Relaxed structures: amorphous SiO2/HfO2 with an oxide layer of 50% Ga and 50% P

Each slab has the added oxide between SiO2 below and HfO2 above. Learned potentials melted, quenched and relaxed it. DFT then relaxed only its middle, for up to 12 steps.

A slab (Ga4Hf24O112P4Si24), relaxed in r2SCAN:
168
Lattice="10.5 0 0 0 10.5 0 0 0 29" pbc="T T F"
O 7.371 4.934 5.038
O 4.651 5.591 5.01
O 2.756 3.813 5.246
O 6.246 7.569 5.225
O 1.428 1.684 5.285
O 9.384 2.866 5.28
O 9.777 0.232 5.55
Si 6.162 5.963 5.527
O 4.251 1.66 5.712
Si 3.29 5.213 5.829
O 2.093 6.323 5.841
Si 10.389 1.69 5.854
Si 2.782 2.344 5.934
O 6.855 2.518 5.89
Si 8.045 3.649 5.867
O 6.211 10.37 5.851
O 8.3 8.687 5.998
O 0.492 8.458 6.188
Si 6.706 8.83 6.171
Si 5.757 1.38 6.325
Si 9.676 9.382 6.434
Si 1.117 7.121 6.88
O 6.214 5.723 7.133
O 8.59 4.231 7.306
O 3.717 4.89 7.359
O 10.267 6.33 7.366
O 10.495 1.789 7.485
O 2.528 2.356 7.553
O 6.161 8.542 7.668
O 5.701 1.542 7.938
O 9.468 9.701 8.004
Si 9.78 4.975 8.132
O 0.676 4.146 8.17
Si 5.046 5.304 8.165
O 2.06 7.514 8.151
Si 1.121 2.605 8.327
O 5.47 4.01 9.016
O 4.8 6.651 9.034
Si 5.91 7.842 9.102
Si 5.464 2.416 9.282
Si 9.794 9.841 9.575
O 9.33 5.113 9.659
O 7.236 7.122 9.714
Si 1.627 7.974 9.652
O 0.835 9.381 9.657
O 1.443 2.085 9.802
O 4.099 1.933 9.976
O 5.473 9.009 10.143
O 9.658 0.799 10.29
O 0.703 6.825 10.27
O 6.647 2.156 10.356
O 8.863 8.908 10.496
O 2.842 8.3 10.652
Si 2.724 1.875 10.79
Si 10.15 5.785 10.893
Si 8.004 7.654 11.046
O 2.642 0.406 11.485
O 8.986 6.56 11.707
Si 5.738 9.187 11.748
O 2.649 3.104 11.841
O 0.477 4.755 11.767
Si 9.754 1.202 11.867
Si 6.806 1.649 11.871
Si 2.884 9.357 11.882
O 6.303 0.153 12.022
O 6.896 8.121 12.138
O 8.33 1.757 12.336
O 0.324 2.258 12.336
O 4.331 9.101 12.54
Si 1.248 3.565 12.553
O 10.165 10.342 12.67
O 5.929 2.554 12.901
O 1.694 8.95 12.944
P 0.443 9.498 13.698
O 9.934 8.293 13.813
O 1.476 3.95 14.054
O 5.039 4.275 14.321
P 5.917 3.063 14.375
O 7.322 3.146 14.906
O 8.359 6.736 15.03
O 0.789 10.096 15
O 5.274 7.238 15.063
O 5.072 1.959 15.163
O 0.41 6.589 15.22
P 9.677 7.465 15.188
Ga 1.146 4.915 15.517
Ga 4.596 5.648 15.552
O 9.523 1.325 15.857
Ga 6.783 7.056 16.06
O 6.03 10.286 16.073
Ga 8.769 2.904 16.154
O 2.889 5.174 16.183
P 4.985 0.851 16.294
O 9.565 8.512 16.264
O 3.529 0.454 16.378
O 10.187 4.185 16.445
O 6.191 5.27 16.549
Hf 10.125 10.365 17.017
O 7.235 8.083 17.526
O 5.391 1.469 17.672
O 1.265 8.996 17.732
O 7.935 3.182 17.777
O 1.075 1.018 17.926
O 1.113 6.256 18.048
O 4.475 6.607 18.028
O 8.38 0.372 18.079
O 8.32 5.781 18.228
Hf 6.576 9.881 18.19
Hf 2.729 10.166 18.222
Hf 2.984 5.257 18.299
O 4.614 9.407 18.329
Hf 10.137 4.869 18.444
Hf 6.531 4.743 18.457
O 4.491 3.891 18.615
O 1.592 3.805 18.722
O 9.701 8.603 19.308
Hf 8.241 1.945 19.495
Hf 8.14 7.4 19.509
Hf 0.983 7.718 19.472
Hf 1.015 2.115 19.604
Hf 4.928 2.204 19.606
O 9.797 3.314 19.639
Hf 4.599 7.751 19.62
O 3.003 1.183 19.797
O 6.536 8.657 19.847
O 2.737 8.797 19.807
O 6.433 0.782 19.94
O 6.612 3.276 19.89
O 6.371 6.093 19.988
O 9.947 0.892 20.113
O 2.946 6.205 20.074
O 10.003 6.162 20.078
O 4.684 2.049 21.684
O 1.19 2.05 21.69
O 8.193 2.052 21.682
O 1.19 7.299 21.686
O 4.687 7.3 21.686
O 8.191 7.303 21.684
O 1.188 4.777 21.88
O 4.685 4.778 21.875
O 8.187 4.78 21.877
O 1.19 10.025 21.878
O 4.686 10.028 21.882
O 8.19 10.032 21.878
Hf 2.938 0.646 22.175
Hf 6.438 0.645 22.169
Hf 9.941 0.648 22.171
Hf 2.936 5.897 22.171
Hf 6.436 5.897 22.169
Hf 9.937 5.896 22.169
Hf 1.187 3.312 23.271
Hf 4.686 3.311 23.265
Hf 8.187 3.31 23.264
Hf 1.188 8.561 23.269
Hf 4.688 8.56 23.27
Hf 8.189 8.563 23.266
O 2.939 2.023 23.644
O 6.439 2.022 23.635
O 9.938 2.022 23.641
O 2.937 7.272 23.641
O 6.439 7.272 23.638
O 9.938 7.274 23.638
O 2.938 4.464 23.697
O 6.435 4.461 23.691
O 9.935 4.463 23.695
O 2.936 9.713 23.702
O 6.438 9.713 23.695
O 9.938 9.715 23.696

A slab (Ga4Hf24O112P4Si24), relaxed in r2SCAN:
168
Lattice="10.5 0 0 0 10.5 0 0 0 30" pbc="T T F"
O 0.847 8.879 5.431
O 0.932 1.259 5.647
O 0.265 6.257 5.758
O 2.784 7.264 5.773
Si 1.23 7.497 6.201
Si 0.783 10.255 6.282
O 1.045 3.868 6.352
O 8.918 4.305 6.42
O 5.348 8.243 6.383
O 4.71 5.647 6.511
Si 4.135 7.156 6.63
Si 10.377 4.962 6.665
Si 1.398 2.364 6.776
O 9.794 10.191 6.878
O 8.168 1.87 7.002
O 2.973 2.084 7.077
O 4.761 0.127 7.168
O 6.418 3.913 7.198
O 2.071 10.156 7.3
Si 7.937 3.423 7.375
O 7.31 9.97 7.383
Si 5.804 9.42 7.452
Si 8.584 0.428 7.625
Si 3.33 0.616 7.707
Si 5.347 4.935 7.827
O 1.03 7.616 7.831
O 0.608 2.029 8.157
O 10.328 5.417 8.227
O 3.703 7.353 8.189
O 4.253 4.157 8.736
O 5.888 6.121 8.849
O 8.192 3.64 8.948
Si 0.256 6.779 8.996
O 5.713 8.797 8.955
O 9.165 0.664 9.147
Si 4.938 7.411 9.246
O 3.46 0.611 9.314
O 9.584 7.835 9.493
Si 10.461 1.56 9.555
Si 4.306 3.393 10.151
O 1.191 6.467 10.27
O 1.088 0.793 10.411
O 5.197 2.045 10.411
O 2.769 2.905 10.419
Si 2.608 1.277 10.525
O 10.054 2.81 10.478
Si 8.58 3.461 10.52
O 4.571 7.151 10.804
Si 9.237 8.496 10.943
O 5.009 4.474 11.111
O 7.996 9.514 11.13
O 7.639 2.472 11.394
O 8.607 4.814 11.383
O 10.46 9.267 11.662
Si 4.959 1.15 11.784
Si 4.451 5.83 11.756
O 3.378 0.823 11.871
Si 1.555 6.355 11.857
O 8.873 7.252 11.871
O 5.743 10.255 11.907
O 2.904 5.524 12.062
Si 9.234 5.824 12.471
O 1.861 7.808 12.512
Si 7.181 9.831 12.504
O 0.329 5.582 12.57
Si 7.14 2.307 12.927
O 5.532 2.094 12.969
Si 0.77 8.898 13.013
O 5.332 5.939 13.109
O 7.737 0.752 13.345
O 1.433 10.304 13.538
O 7.205 8.676 13.593
O 7.595 3.411 13.931
O 8.615 5.984 13.971
O 10.376 8.219 14.171
P 4.944 5.786 14.632
Ga 8.473 7.918 14.67
O 2.54 1.721 14.794
P 2.086 0.278 14.9
O 4.178 4.518 14.906
O 4.199 7.076 14.911
Ga 7.752 4.77 15.085
O 3.25 9.805 15.148
Ga 8.305 0.677 15.286
O 6.28 5.828 15.38
O 8.967 9.578 15.583
O 9.209 2.15 15.673
O 1.442 6.866 15.779
O 0.962 0.05 15.947
O 6.707 0.495 16.25
O 1.858 4.354 16.332
O 5.439 2.604 16.387
Hf 3.423 2.985 16.351
Hf 3.596 8.247 16.442
Hf 0.052 8.542 16.44
O 8.812 7.299 16.455
O 8.383 4.726 16.789
P 1.843 5.807 16.809
P 6.202 1.566 17.212
O 2.905 1.351 17.344
O 3.261 6.23 17.335
O 1.939 8.806 17.355
Hf 9.156 2.966 17.451
O 4.974 8.784 17.641
O 7.4 2.216 17.948
O 0.756 5.891 17.893
Ga 7.924 6.294 17.869
Hf 1.608 0.22 18.244
O 0.09 1.69 18.217
O 10.204 9.431 18.24
O 5.33 0.999 18.34
O 3.839 3.706 18.314
O 6.192 5.973 18.446
O 9.651 3.94 19.169
Hf 4.452 5.473 19.229
O 9.049 6.883 19.256
Hf 5.491 9.442 19.438
O 7.428 9.298 19.577
O 2.845 9.626 19.565
O 2.165 1.756 19.841
Hf 0.309 5.75 19.824
Hf 4.113 2.214 19.935
O 2.535 6.315 19.859
Hf 9.328 8.983 19.963
Hf 0.231 2.316 20.129
O 4.771 7.718 20.407
O 4.957 3.968 20.544
O 10.367 0.316 20.588
O 5.08 0.539 20.668
O 0.48 7.7 20.655
Hf 2.709 8.139 20.721
O 0.878 4.086 20.806
O 3.938 2.248 22.272
O 9.185 2.246 22.269
O 3.933 5.74 22.274
O 9.182 5.74 22.276
O 3.936 9.239 22.276
O 9.184 9.237 22.274
O 1.21 2.242 22.469
O 6.462 2.241 22.464
O 1.208 5.741 22.478
O 6.459 5.74 22.471
O 1.21 9.239 22.472
O 6.46 9.24 22.469
Hf 0.098 0.491 22.756
Hf 5.348 0.491 22.758
Hf 0.095 3.991 22.761
Hf 5.344 3.99 22.757
Hf 0.095 7.49 22.764
Hf 5.345 7.488 22.758
Hf 2.682 2.241 23.856
Hf 7.932 2.241 23.853
Hf 2.681 5.739 23.861
Hf 7.93 5.739 23.859
Hf 2.681 9.239 23.86
Hf 7.93 9.239 23.857
O 3.975 0.493 24.228
O 9.224 0.493 24.223
O 3.973 3.99 24.231
O 9.224 3.989 24.233
O 3.972 7.49 24.229
O 9.222 7.49 24.234
O 1.535 0.492 24.282
O 6.785 0.492 24.282
O 1.533 3.989 24.288
O 6.783 3.989 24.282
O 1.532 7.493 24.292
O 6.782 7.491 24.285
